Relaxed point defects in CsAlSb4 (Pnma)

Each is one defect in a periodic cell, named by the atoms that it adds and removes. Nearby atoms may have rearranged, and its site needn't be the most stable one. Unless it was free, the lattice is the bulk crystal's, which may come from another functional.

Cs in place of one Al atom (Al11Cs13Sb48, charge +3, atomic moments summing to 0.4 μB), relaxed in r2SCAN:
72
Lattice="10.97 0 0 0 12.8173 0 0 0 18.8221" pbc="T T T"
Sb 10.547 1.072 0.755
Sb 10.591 5.378 0.869
Sb 10.562 9.573 0.862
Cs 7.416 3.219 1.123
Cs 7.334 7.46 1.142
Cs 7.461 11.718 1.171
Sb 3.9 10.765 2.033
Sb 3.835 4.072 2.062
Sb 3.632 7.573 2.084
Al 1.696 5.479 2.559
Al 1.633 9.573 2.585
Cs 2.216 0.964 3.248
Sb 6.319 1.027 4.204
Sb 9.808 3.504 4.425
Sb 6.64 5.39 4.396
Sb 6.74 9.482 4.42
Sb 4.619 3.406 4.738
Sb 4.702 11.471 4.712
Sb 4.704 7.501 4.767
Sb 9.942 7.641 4.776
Sb 9.723 11.87 4.804
Sb 0.838 5.444 5.09
Sb 0.841 9.802 5.13
Sb 10.962 1.401 5.966
Al 7.082 0.929 6.798
Al 7.439 5.544 6.94
Al 7.329 9.473 7.039
Sb 8.822 2.988 7.139
Sb 9.118 7.499 7.5
Sb 8.708 11.713 7.464
Cs 2.016 7.472 8.161
Cs 2.01 3.401 8.325
Cs 1.844 11.694 8.311
Sb 4.987 1.041 8.457
Sb 5.297 5.299 8.53
Sb 5.114 9.543 8.522
Sb 5.796 11.746 10.243
Sb 5.826 3.099 10.286
Sb 5.863 7.447 10.344
Cs 9.086 5.256 10.742
Cs 9.097 1.023 10.766
Cs 9.06 9.615 10.796
Sb 2.072 1.061 11.526
Sb 2.079 5.333 11.545
Sb 2.086 9.585 11.507
Al 3.654 3.191 11.937
Al 3.659 7.451 11.925
Al 3.649 11.736 11.916
Sb 10.142 3.169 13.783
Sb 10.101 7.446 13.752
Sb 10.156 11.742 13.784
Sb 6.52 1.041 14.018
Sb 6.532 5.295 14.012
Sb 6.513 9.614 14.021
Sb 1.075 1.036 14.202
Sb 1.028 5.311 14.187
Sb 1.034 9.554 14.157
Sb 4.632 3.183 14.431
Sb 4.661 7.46 14.403
Sb 4.613 11.762 14.42
Al 9.104 3.194 16.24
Al 9.122 7.471 16.243
Al 9.109 11.736 16.238
Sb 7.553 1.053 16.678
Sb 7.553 5.335 16.676
Sb 7.549 9.6 16.68
Cs 3.562 9.561 17.315
Cs 3.567 5.383 17.368
Cs 3.642 1.063 17.617
Sb 0.311 3.218 17.91
Sb 0.327 7.479 17.871
Sb 0.311 11.732 17.913

Cs in place of one Al atom (Al11Cs13Sb48, charge +1, atomic moments summing to 0.4 μB), relaxed in r2SCAN:
72
Lattice="10.97 0 0 0 12.8173 0 0 0 18.8221" pbc="T T T"
Sb 10.384 1.069 0.776
Sb 10.62 5.382 0.842
Sb 10.597 9.576 0.827
Cs 7.464 3.256 1.17
Cs 7.38 7.451 1.154
Cs 7.455 11.688 1.164
Sb 3.874 4.118 2.044
Sb 3.66 7.524 2.075
Sb 3.888 10.781 2.057
Al 1.697 5.464 2.567
Al 1.653 9.509 2.572
Cs 2.247 1.031 3.042
Sb 6.362 1.056 4.239
Sb 6.712 9.492 4.436
Sb 6.638 5.403 4.455
Sb 9.857 3.326 4.625
Sb 4.624 3.393 4.723
Sb 4.699 11.529 4.721
Sb 9.81 11.744 4.687
Sb 4.696 7.491 4.769
Sb 9.917 7.505 4.825
Sb 0.88 5.357 5.104
Sb 0.834 9.652 5.107
Sb 0.141 1.123 5.928
Al 7.205 1.053 6.83
Al 7.356 5.444 7.037
Al 7.357 9.498 7.041
Sb 8.813 3.183 7.302
Sb 8.787 11.743 7.367
Sb 9.035 7.468 7.537
Cs 1.951 7.48 8.167
Cs 1.925 11.65 8.236
Cs 1.938 3.332 8.26
Sb 5.043 1.073 8.435
Sb 5.148 5.365 8.54
Sb 5.13 9.58 8.52
Sb 5.796 3.16 10.274
Sb 5.801 11.78 10.251
Sb 5.821 7.48 10.358
Cs 9.087 1.069 10.695
Cs 9.053 5.288 10.761
Cs 9.051 9.653 10.762
Sb 2.06 1.064 11.495
Sb 2.065 5.334 11.511
Sb 2.066 9.614 11.509
Al 3.643 3.191 11.927
Al 3.625 7.475 11.931
Al 3.65 11.757 11.913
Sb 10.093 3.185 13.776
Sb 10.087 7.471 13.752
Sb 10.088 11.761 13.769
Sb 6.56 1.057 14.037
Sb 6.49 5.322 14.017
Sb 6.494 9.606 14.018
Sb 0.998 9.6 14.148
Sb 1.026 1.048 14.159
Sb 1.003 5.316 14.153
Sb 4.629 3.173 14.423
Sb 4.608 7.479 14.417
Sb 4.632 11.783 14.41
Al 9.163 3.218 16.292
Al 9.116 7.473 16.25
Al 9.155 11.733 16.283
Sb 7.6 1.067 16.724
Sb 7.549 5.335 16.664
Sb 7.548 9.611 16.665
Cs 3.558 5.371 17.376
Cs 3.553 9.596 17.357
Cs 3.61 1.069 17.608
Sb 0.348 7.477 17.841
Sb 0.355 3.192 17.93
Sb 0.343 11.763 17.921

Cs in place of one Al atom (Al11Cs13Sb48, charge -1, atomic moments summing to 0.4 μB), loosely relaxed in r2SCAN:
72
Lattice="10.97 0 0 0 12.8173 0 0 0 18.8221" pbc="T T T"
Sb 10.323 1.073 0.54
Sb 10.746 5.32 0.875
Sb 10.732 9.632 0.856
Cs 7.541 3.281 1.31
Cs 7.42 7.473 1.275
Cs 7.526 11.665 1.309
Sb 3.865 3.521 1.934
Sb 3.886 11.398 1.923
Sb 3.46 7.483 2.048
Al 1.96 5.291 2.479
Al 1.948 9.658 2.461
Cs 1.724 1.07 3.363
Sb 6.565 1.053 4.333
Sb 6.454 5.429 4.433
Sb 6.491 9.498 4.428
Sb 4.641 3.223 4.648
Sb 4.665 11.709 4.632
Sb 4.455 7.491 4.721
Sb 10.125 7.479 4.661
Sb 9.859 3.401 4.809
Sb 9.846 11.596 4.809
Sb 1.039 5.317 5.028
Sb 1.016 9.636 5.007
Sb 10.7 1.085 6.248
Al 7.434 1.065 6.902
Al 7.266 5.515 6.972
Al 7.272 9.443 6.971
Sb 9.048 7.479 7.34
Sb 8.74 3.36 7.457
Sb 8.76 11.591 7.459
Cs 1.913 7.485 8.101
Cs 2.014 11.671 8.139
Cs 2.011 3.284 8.157
Sb 5.15 1.068 8.444
Sb 5.111 5.41 8.568
Sb 5.12 9.549 8.561
Sb 5.823 3.189 10.279
Sb 5.828 11.764 10.281
Sb 5.806 7.478 10.415
Cs 9.092 1.075 10.599
Cs 9.029 5.373 10.726
Cs 9.032 9.583 10.719
Sb 2.079 1.065 11.464
Sb 2.06 5.33 11.474
Sb 2.055 9.625 11.478
Al 3.656 3.198 11.917
Al 3.594 7.48 11.948
Al 3.66 11.755 11.917
Sb 10.056 3.207 13.705
Sb 10.047 11.753 13.701
Sb 10.096 7.477 13.78
Sb 0.981 1.053 14.109
Sb 6.528 1.058 14.062
Sb 1.007 5.301 14.13
Sb 6.447 5.333 14.055
Sb 0.999 9.627 14.13
Sb 6.455 9.587 14.057
Sb 4.588 3.176 14.444
Sb 4.599 11.78 14.441
Sb 4.541 7.476 14.458
Al 9.157 3.228 16.242
Al 9.152 11.734 16.238
Al 9.151 7.477 16.295
Sb 7.561 5.344 16.69
Sb 7.564 9.611 16.689
Sb 7.639 1.072 16.768
Cs 3.596 5.369 17.492
Cs 3.586 9.591 17.488
Cs 3.638 1.063 17.659
Sb 0.382 3.226 17.815
Sb 0.378 11.733 17.808
Sb 0.383 7.47 17.884

Cs in place of one Sb atom (Al12Cs13Sb47, charge +2), relaxed in r2SCAN:
72
Lattice="10.97 0 0 0 12.8173 0 0 0 18.8221" pbc="T T T"
Sb 10.426 1.029 0.868
Sb 10.411 5.391 0.868
Sb 10.57 9.614 0.924
Cs 7.452 3.198 1.279
Cs 7.287 7.481 1.31
Cs 7.315 11.747 1.335
Sb 3.358 7.407 2.033
Sb 3.373 11.798 2.011
Cs 3.22 3.223 2.205
Al 1.845 9.61 2.431
Al 1.188 0.26 2.729
Al 1.151 6.159 2.753
Sb 6.238 9.608 4.301
Sb 6.02 1.207 4.351
Sb 6.069 5.197 4.37
Sb 10.216 7.536 4.542
Sb 10.267 11.754 4.569
Sb 10.14 3.197 4.662
Sb 4.352 7.476 4.731
Sb 4.324 11.747 4.724
Sb 1.151 9.616 5.049
Sb 1.213 1.222 5.173
Sb 1.172 5.18 5.179
Sb 4.431 3.228 5.701
Al 7.302 1.061 6.723
Al 7.331 5.32 6.746
Al 7.372 9.595 6.736
Sb 8.947 7.447 7.131
Sb 8.925 11.763 7.129
Sb 8.879 3.178 7.206
Cs 1.967 7.492 8.241
Cs 1.956 11.723 8.246
Sb 5.171 1.071 8.402
Sb 5.188 5.336 8.409
Sb 5.259 9.606 8.443
Cs 1.796 3.208 8.454
Sb 5.825 3.198 10.224
Sb 5.88 7.483 10.274
Sb 5.874 11.741 10.256
Cs 9.123 9.604 10.62
Cs 9.072 1.066 10.672
Cs 9.072 5.324 10.667
Sb 2.111 1.047 11.573
Sb 2.111 5.359 11.578
Sb 2.107 9.613 11.556
Al 3.694 3.205 11.912
Al 3.722 7.493 11.905
Al 3.726 11.736 11.905
Sb 10.111 3.196 13.826
Sb 10.064 7.474 13.78
Sb 10.066 11.732 13.783
Sb 6.614 1.072 14.082
Sb 6.614 5.315 14.075
Sb 6.635 9.607 14.055
Sb 1.008 1.018 14.201
Sb 1.008 5.342 14.206
Sb 0.997 9.588 14.187
Sb 4.697 3.209 14.397
Sb 4.732 7.495 14.387
Sb 4.726 11.744 14.392
Al 9.123 7.487 16.309
Al 9.126 11.732 16.313
Al 9.197 3.201 16.357
Sb 7.587 1.074 16.779
Sb 7.585 5.326 16.774
Sb 7.55 9.609 16.764
Cs 3.592 0.988 17.275
Cs 3.594 5.444 17.274
Cs 3.588 9.618 17.413
Sb 0.322 7.489 17.937
Sb 0.328 11.737 17.938
Sb 0.422 3.212 18.064

Cs in place of one Sb atom (Al12Cs13Sb47, charge -2), relaxed in r2SCAN:
72
Lattice="10.97 0 0 0 12.8173 0 0 0 18.8221" pbc="T T T"
Sb 10.658 1.054 0.916
Sb 10.659 5.348 0.924
Sb 10.672 9.616 0.923
Cs 7.137 3.204 1.102
Cs 7.465 7.461 1.396
Cs 7.457 11.735 1.398
Sb 3.415 3.205 2.026
Sb 3.517 7.51 2.013
Sb 3.535 11.738 1.973
Al 1.921 1.013 2.539
Al 1.918 5.394 2.543
Al 1.93 9.637 2.489
Cs 9.609 3.192 4.007
Sb 6.443 9.582 4.33
Sb 6.367 1.085 4.415
Sb 6.303 5.331 4.443
Sb 4.401 3.197 4.71
Sb 10.207 7.381 4.67
Sb 4.405 7.488 4.734
Sb 4.477 11.731 4.686
Sb 10.161 11.883 4.667
Sb 0.947 9.655 5.011
Sb 1.302 0.927 5.1
Sb 1.297 5.44 5.094
Al 7.428 9.614 6.809
Al 7.37 1.161 6.959
Al 7.368 5.257 6.96
Sb 8.954 7.444 7.271
Sb 8.951 11.792 7.279
Sb 8.896 3.211 7.574
Cs 1.794 3.197 8.052
Cs 1.914 7.523 8.1
Cs 1.924 11.708 8.136
Sb 5.109 1.065 8.51
Sb 5.115 5.357 8.521
Sb 5.221 9.614 8.451
Sb 5.784 3.205 10.314
Sb 5.788 7.493 10.321
Sb 5.781 11.741 10.312
Cs 9.028 9.618 10.599
Cs 9.002 1.068 10.687
Cs 9.007 5.358 10.682
Sb 2.03 1.066 11.513
Sb 2.03 5.345 11.511
Sb 2.014 9.61 11.54
Al 3.612 3.207 11.912
Al 3.613 7.485 11.925
Al 3.611 11.743 11.923
Sb 10.034 3.207 13.785
Sb 10.023 7.496 13.782
Sb 10.023 11.739 13.779
Sb 6.444 1.059 14.072
Sb 6.449 5.321 14.068
Sb 6.456 9.597 14.095
Sb 0.959 1.043 14.163
Sb 0.957 5.341 14.162
Sb 0.96 9.603 14.193
Sb 4.536 3.209 14.454
Sb 4.549 7.476 14.456
Sb 4.547 11.75 14.453
Al 9.109 3.207 16.311
Al 9.101 7.493 16.311
Al 9.099 11.737 16.307
Sb 7.524 1.058 16.718
Sb 7.524 5.352 16.717
Sb 7.51 9.614 16.755
Cs 3.53 1.058 17.534
Cs 3.528 5.361 17.547
Cs 3.566 9.609 17.543
Sb 0.315 3.202 17.927
Sb 0.309 7.478 17.918
Sb 0.311 11.743 17.905

Cs in place of one Sb atom (Al12Cs13Sb47, charge +1, atomic moments summing to 0.3 μB), loosely relaxed in r2SCAN:
72
Lattice="10.97 0 0 0 12.8173 0 0 0 18.8221" pbc="T T T"
Sb 10.472 0.989 0.83
Sb 10.526 5.387 0.829
Sb 10.652 9.566 0.891
Cs 7.506 3.215 1.234
Cs 7.397 7.489 1.282
Cs 7.363 11.693 1.274
Sb 3.491 7.417 2.031
Sb 3.425 11.782 2.048
Cs 3.163 3.272 2.254
Al 1.887 9.566 2.446
Al 1.223 0.227 2.708
Al 1.167 6.328 2.691
Sb 6.357 9.598 4.343
Sb 6.187 1.172 4.354
Sb 6.237 5.21 4.394
Sb 10.036 3.22 4.645
Sb 10.095 7.495 4.588
Sb 10.144 11.756 4.588
Sb 4.459 7.468 4.729
Sb 4.437 11.744 4.74
Sb 1.048 9.587 5.013
Sb 1.066 1.181 5.144
Sb 1.016 5.278 5.118
Sb 4.596 3.215 5.643
Al 7.339 1.058 6.787
Al 7.362 5.363 6.839
Al 7.356 9.59 6.853
Sb 8.939 11.742 7.23
Sb 8.908 3.192 7.256
Sb 8.936 7.491 7.316
Cs 1.923 7.492 8.186
Cs 1.929 11.721 8.18
Cs 1.896 3.224 8.32
Sb 5.173 1.072 8.408
Sb 5.166 5.335 8.417
Sb 5.182 9.622 8.475
Sb 5.81 3.201 10.232
Sb 5.847 7.486 10.273
Sb 5.856 11.743 10.279
Cs 9.063 1.079 10.686
Cs 9.06 5.333 10.687
Cs 9.087 9.609 10.685
Sb 2.084 1.057 11.534
Sb 2.087 5.352 11.549
Sb 2.091 9.615 11.551
Al 3.672 3.204 11.902
Al 3.695 7.484 11.901
Al 3.695 11.749 11.901
Sb 10.113 3.201 13.811
Sb 10.077 7.471 13.767
Sb 10.075 11.755 13.774
Sb 6.534 1.063 14.088
Sb 6.542 5.315 14.085
Sb 6.555 9.604 14.054
Sb 1.026 1.035 14.182
Sb 1.02 5.338 14.193
Sb 0.992 9.597 14.187
Sb 4.622 3.208 14.417
Sb 4.654 7.493 14.41
Sb 4.644 11.741 14.413
Al 9.195 3.19 16.333
Al 9.109 7.485 16.279
Al 9.113 11.734 16.289
Sb 7.533 9.607 16.736
Sb 7.572 1.074 16.755
Sb 7.582 5.32 16.752
Cs 3.589 0.979 17.335
Cs 3.586 5.426 17.336
Cs 3.553 9.612 17.479
Sb 0.334 7.471 17.859
Sb 0.329 11.721 17.888
Sb 0.428 3.154 17.99

Cs in place of one Sb atom (Al12Cs13Sb47, charge -1, atomic moments summing to 0.4 μB), relaxed in r2SCAN:
72
Lattice="10.97 0 0 0 12.8173 0 0 0 18.8221" pbc="T T T"
Sb 10.65 1.044 0.911
Sb 10.644 5.353 0.928
Sb 10.656 9.619 0.926
Cs 7.123 3.206 1.06
Cs 7.444 7.465 1.347
Cs 7.442 11.733 1.348
Sb 3.496 7.519 2.042
Sb 3.542 11.728 1.994
Sb 3.398 3.197 2.056
Al 1.905 0.997 2.521
Al 1.903 5.392 2.532
Al 1.906 9.649 2.495
Cs 9.615 3.184 3.941
Sb 6.483 9.567 4.339
Sb 6.413 1.104 4.401
Sb 6.33 5.321 4.427
Sb 4.434 3.193 4.72
Sb 10.188 7.413 4.686
Sb 4.468 7.507 4.732
Sb 4.563 11.724 4.677
Sb 10.047 11.853 4.657
Sb 0.942 9.706 5.023
Sb 1.266 0.797 5.089
Sb 1.281 5.504 5.107
Al 7.418 9.615 6.847
Al 7.39 5.256 6.943
Al 7.388 1.173 6.954
Sb 8.954 7.45 7.278
Sb 8.938 11.791 7.294
Sb 8.944 3.221 7.532
Cs 1.848 3.182 8.085
Cs 1.923 7.541 8.158
Cs 1.943 11.708 8.218
Sb 5.129 1.073 8.493
Sb 5.139 5.357 8.497
Sb 5.21 9.612 8.457
Sb 5.762 3.21 10.312
Sb 5.782 7.487 10.315
Sb 5.781 11.748 10.302
Cs 9.027 9.616 10.635
Cs 9 1.088 10.689
Cs 9.004 5.342 10.691
Sb 2.022 1.065 11.53
Sb 2.014 5.348 11.52
Sb 2.018 9.611 11.556
Al 3.595 3.212 11.917
Al 3.609 7.478 11.928
Al 3.613 11.748 11.926
Sb 10.035 3.204 13.797
Sb 10.017 7.488 13.79
Sb 10.018 11.744 13.783
Sb 6.452 1.062 14.06
Sb 6.457 5.319 14.059
Sb 6.47 9.595 14.084
Sb 0.956 1.04 14.18
Sb 0.953 5.338 14.175
Sb 0.946 9.601 14.199
Sb 4.545 3.21 14.445
Sb 4.563 7.475 14.446
Sb 4.563 11.75 14.443
Al 9.101 3.205 16.316
Al 9.093 7.494 16.315
Al 9.089 11.736 16.308
Sb 7.516 1.057 16.712
Sb 7.52 5.352 16.711
Sb 7.502 9.613 16.752
Cs 3.525 1.057 17.511
Cs 3.524 5.359 17.523
Cs 3.561 9.612 17.512
Sb 0.309 3.205 17.939
Sb 0.303 7.48 17.927
Sb 0.306 11.737 17.904

Al in place of one Cs atom (Al13Cs11Sb48, charge +2), relaxed in r2SCAN:
72
Lattice="10.97 0 0 0 12.8173 0 0 0 18.8221" pbc="T T T"
Sb 10.517 1.268 1.1
Sb 10.507 5.138 1.111
Cs 7.281 7.337 1.127
Sb 10.56 9.613 1.069
Cs 7.286 11.909 1.123
Sb 3.444 3.201 2.039
Sb 3.357 7.446 2.006
Sb 3.361 11.768 2
Al 1.854 1.113 2.578
Al 8.547 3.216 2.649
Al 1.848 5.285 2.584
Al 1.859 9.61 2.572
Sb 6.595 1.247 4.22
Sb 6.601 5.134 4.214
Sb 6.524 9.611 4.189
Sb 4.711 7.402 4.52
Sb 4.695 11.835 4.523
Sb 9.998 7.484 4.634
Sb 9.997 11.762 4.637
Sb 4.559 3.207 4.659
Sb 10.193 3.204 4.943
Sb 1.021 0.97 5.118
Sb 1.012 5.424 5.123
Sb 0.911 9.612 5.076
Al 7.348 1.067 6.833
Al 7.352 5.319 6.826
Al 7.308 9.608 6.775
Sb 8.877 7.479 7.255
Sb 8.885 11.737 7.261
Sb 8.88 3.195 7.452
Cs 1.88 3.191 8.217
Cs 1.846 7.503 8.235
Cs 1.844 11.712 8.234
Sb 5.087 1.041 8.329
Sb 5.085 5.344 8.318
Sb 5.104 9.605 8.349
Sb 5.759 3.197 10.116
Sb 5.753 7.459 10.156
Sb 5.76 11.74 10.165
Cs 9.001 9.603 10.723
Cs 9.024 1.031 10.756
Cs 9.026 5.366 10.756
Sb 2.03 1.066 11.506
Sb 2.025 5.341 11.501
Sb 2.028 9.614 11.512
Al 3.629 3.21 11.844
Al 3.621 7.477 11.859
Al 3.627 11.753 11.862
Sb 10.091 3.207 13.806
Sb 10.114 7.486 13.845
Sb 10.116 11.747 13.849
Sb 6.483 1.053 13.975
Sb 6.485 5.342 13.979
Sb 6.469 9.607 14.009
Sb 1.031 1.068 14.183
Sb 1.03 5.315 14.178
Sb 1.047 9.6 14.187
Sb 4.599 3.212 14.341
Sb 4.577 7.48 14.367
Sb 4.579 11.761 14.373
Al 9.046 3.218 16.285
Al 9.042 7.486 16.312
Al 9.029 11.768 16.31
Sb 7.464 1.096 16.653
Sb 7.471 5.337 16.655
Sb 7.458 9.621 16.688
Cs 3.388 9.605 17.449
Cs 3.555 1.088 17.463
Cs 3.567 5.311 17.461
Sb 0.217 3.208 17.971
Sb 0.088 7.39 18.14
Sb 0.081 11.839 18.135

Al in place of one Cs atom (Al13Cs11Sb48, charge -2), relaxed in r2SCAN:
72
Lattice="10.97 0 0 0 12.8173 0 0 0 18.8221" pbc="T T T"
Sb 10.524 9.661 0.928
Sb 10.301 1.244 1.201
Sb 10.388 5.158 1.18
Cs 7.297 7.364 1.176
Cs 7.269 11.837 1.198
Sb 3.403 3.194 2.022
Sb 3.312 7.465 2.026
Sb 3.323 11.813 2.05
Al 1.723 1.151 2.535
Al 1.794 5.279 2.528
Al 1.788 9.625 2.487
Al 8.557 3.215 2.818
Sb 6.635 5.152 4.137
Sb 6.672 1.23 4.206
Sb 6.334 9.548 4.235
Sb 4.604 3.212 4.614
Sb 4.65 11.835 4.611
Sb 10.004 11.822 4.639
Sb 4.344 7.52 4.693
Sb 10.109 7.48 4.673
Sb 10.27 3.251 5.007
Sb 1.008 9.641 5.045
Sb 1.077 0.99 5.136
Sb 1.161 5.449 5.135
Al 7.398 5.279 6.745
Al 7.327 9.592 6.74
Al 7.418 1.101 6.808
Sb 8.899 7.462 7.265
Sb 8.9 11.722 7.269
Sb 8.94 3.206 7.532
Cs 1.89 7.538 8.15
Cs 1.923 11.716 8.141
Cs 1.955 3.208 8.166
Sb 5.152 1.063 8.326
Sb 5.145 5.358 8.3
Sb 5.143 9.607 8.368
Sb 5.753 3.217 10.148
Sb 5.782 7.461 10.185
Sb 5.78 11.754 10.184
Cs 8.995 1.052 10.73
Cs 8.999 5.354 10.748
Cs 9.007 9.602 10.656
Sb 2.017 1.059 11.465
Sb 2.014 5.343 11.472
Sb 2.019 9.607 11.458
Al 3.613 3.204 11.828
Al 3.624 7.479 11.839
Al 3.622 11.74 11.839
Sb 10.057 3.195 13.833
Sb 10.066 7.486 13.819
Sb 10.054 11.726 13.768
Sb 6.482 1.044 13.994
Sb 6.474 5.326 13.989
Sb 6.481 9.595 14.018
Sb 0.99 1.029 14.134
Sb 0.996 5.32 14.146
Sb 1.01 9.605 14.149
Sb 4.572 3.199 14.339
Sb 4.57 7.476 14.362
Sb 4.569 11.746 14.361
Al 9.107 7.464 16.346
Al 9.147 11.739 16.316
Al 9.066 3.194 16.36
Sb 7.496 1.044 16.659
Sb 7.476 5.329 16.659
Sb 7.517 9.614 16.682
Cs 3.536 1.092 17.504
Cs 3.504 5.303 17.505
Cs 3.397 9.589 17.5
Sb 0.278 11.752 17.967
Sb 0.162 3.177 18.105
Sb 0.174 7.397 18.112

Al in place of one Cs atom (Al13Cs11Sb48, charge -4), relaxed in r2SCAN:
72
Lattice="10.97 0 0 0 12.8173 0 0 0 18.8221" pbc="T T T"
Sb 10.45 9.62 0.916
Sb 10.249 1.27 1.242
Sb 10.227 5.081 1.234
Cs 7.219 7.406 1.206
Cs 7.205 11.81 1.268
Sb 3.377 3.2 2.033
Sb 3.215 7.403 1.982
Sb 3.251 11.803 1.972
Al 1.741 9.606 2.431
Al 1.702 1.147 2.535
Al 1.675 5.229 2.518
Al 8.637 3.168 3.004
Sb 6.872 5.126 4.093
Sb 6.754 1.27 4.165
Sb 6.02 9.528 4.281
Sb 4.692 3.329 4.596
Sb 10.038 11.809 4.609
Sb 4.499 11.906 4.576
Sb 3.937 7.503 4.749
Sb 10.254 7.518 4.712
Sb 1.126 0.921 5.149
Sb 10.326 3.2 5.078
Sb 1.265 9.592 5.055
Sb 1.263 5.458 5.163
Al 7.51 5.259 6.716
Al 7.278 9.574 6.674
Al 7.457 1.11 6.76
Sb 8.877 11.689 7.216
Sb 8.925 7.499 7.256
Sb 8.996 3.175 7.595
Cs 2.007 3.195 8.121
Cs 1.901 11.686 8.149
Sb 5.208 5.35 8.237
Cs 1.878 7.505 8.156
Sb 5.161 1.029 8.262
Sb 5.153 9.597 8.379
Sb 5.74 3.191 10.101
Sb 5.766 7.431 10.19
Sb 5.771 11.747 10.193
Cs 8.962 9.601 10.636
Cs 8.976 1.017 10.721
Cs 8.98 5.343 10.739
Sb 1.985 5.319 11.45
Sb 2.004 1.055 11.453
Sb 2.005 9.595 11.467
Al 3.612 3.197 11.808
Al 3.599 7.451 11.834
Al 3.607 11.734 11.839
Sb 10.019 3.178 13.835
Sb 10.023 7.485 13.793
Sb 10.034 11.725 13.781
Sb 6.466 1.024 13.999
Sb 6.472 5.323 14.001
Sb 6.45 9.577 14.011
Sb 0.99 1.022 14.128
Sb 0.966 5.313 14.129
Sb 0.998 9.584 14.167
Sb 4.544 3.199 14.328
Sb 4.522 7.452 14.361
Sb 4.534 11.74 14.369
Al 9.12 7.472 16.343
Al 9.118 11.742 16.328
Al 9.047 3.191 16.368
Sb 7.463 1.043 16.669
Sb 7.471 5.337 16.669
Sb 7.496 9.607 16.678
Cs 3.47 1.102 17.503
Cs 3.465 5.29 17.51
Cs 3.368 9.598 17.494
Sb 0.204 11.78 18.037
Sb 0.128 3.184 18.128
Sb 0.205 7.429 18.06

Al in place of one Cs atom (Al13Cs11Sb48, charge +1, atomic moments summing to 0.4 μB), relaxed in r2SCAN:
72
Lattice="10.97 0 0 0 12.8173 0 0 0 18.8221" pbc="T T T"
Sb 10.512 1.227 1.094
Sb 10.504 5.168 1.102
Cs 7.28 7.337 1.135
Sb 10.54 9.613 1.061
Cs 7.281 11.897 1.13
Sb 3.445 3.201 2.039
Sb 3.353 7.457 2.018
Sb 3.364 11.764 2.016
Al 1.849 1.111 2.565
Al 8.476 3.213 2.596
Al 1.844 5.288 2.569
Al 1.839 9.613 2.563
Sb 6.584 1.204 4.212
Sb 6.571 5.186 4.219
Sb 6.506 9.606 4.195
Sb 4.656 7.427 4.564
Sb 4.665 11.808 4.562
Sb 4.571 3.202 4.657
Sb 10.018 7.483 4.66
Sb 10.01 11.762 4.65
Sb 10.171 3.211 4.906
Sb 1.02 0.989 5.111
Sb 1.023 5.409 5.119
Sb 0.933 9.614 5.086
Al 7.347 1.07 6.82
Al 7.347 5.327 6.822
Al 7.312 9.608 6.776
Sb 8.882 7.48 7.278
Sb 8.886 11.738 7.272
Sb 8.878 3.2 7.43
Cs 1.889 3.193 8.203
Cs 1.857 7.501 8.207
Cs 1.859 11.719 8.209
Sb 5.101 1.052 8.337
Sb 5.094 5.342 8.332
Sb 5.105 9.609 8.351
Sb 5.763 3.198 10.142
Sb 5.766 7.466 10.161
Sb 5.77 11.743 10.169
Cs 9.005 9.607 10.728
Cs 9.021 1.039 10.755
Cs 9.021 5.362 10.757
Sb 2.027 1.065 11.494
Sb 2.022 5.342 11.49
Sb 2.028 9.611 11.502
Al 3.626 3.208 11.842
Al 3.627 7.474 11.851
Al 3.628 11.749 11.851
Sb 10.089 3.204 13.821
Sb 10.106 7.484 13.845
Sb 10.108 11.747 13.845
Sb 6.479 1.053 13.978
Sb 6.486 5.34 13.983
Sb 6.472 9.605 14.011
Sb 1.033 1.062 14.173
Sb 1.03 5.316 14.169
Sb 1.043 9.598 14.178
Sb 4.591 3.214 14.346
Sb 4.575 7.48 14.366
Sb 4.575 11.758 14.367
Al 9.061 3.214 16.312
Al 9.055 7.481 16.323
Al 9.045 11.766 16.321
Sb 7.467 1.093 16.656
Sb 7.474 5.334 16.66
Sb 7.464 9.618 16.69
Cs 3.558 1.095 17.471
Cs 3.563 5.313 17.471
Cs 3.404 9.613 17.455
Sb 0.235 3.202 17.988
Sb 0.126 7.403 18.124
Sb 0.127 11.816 18.107
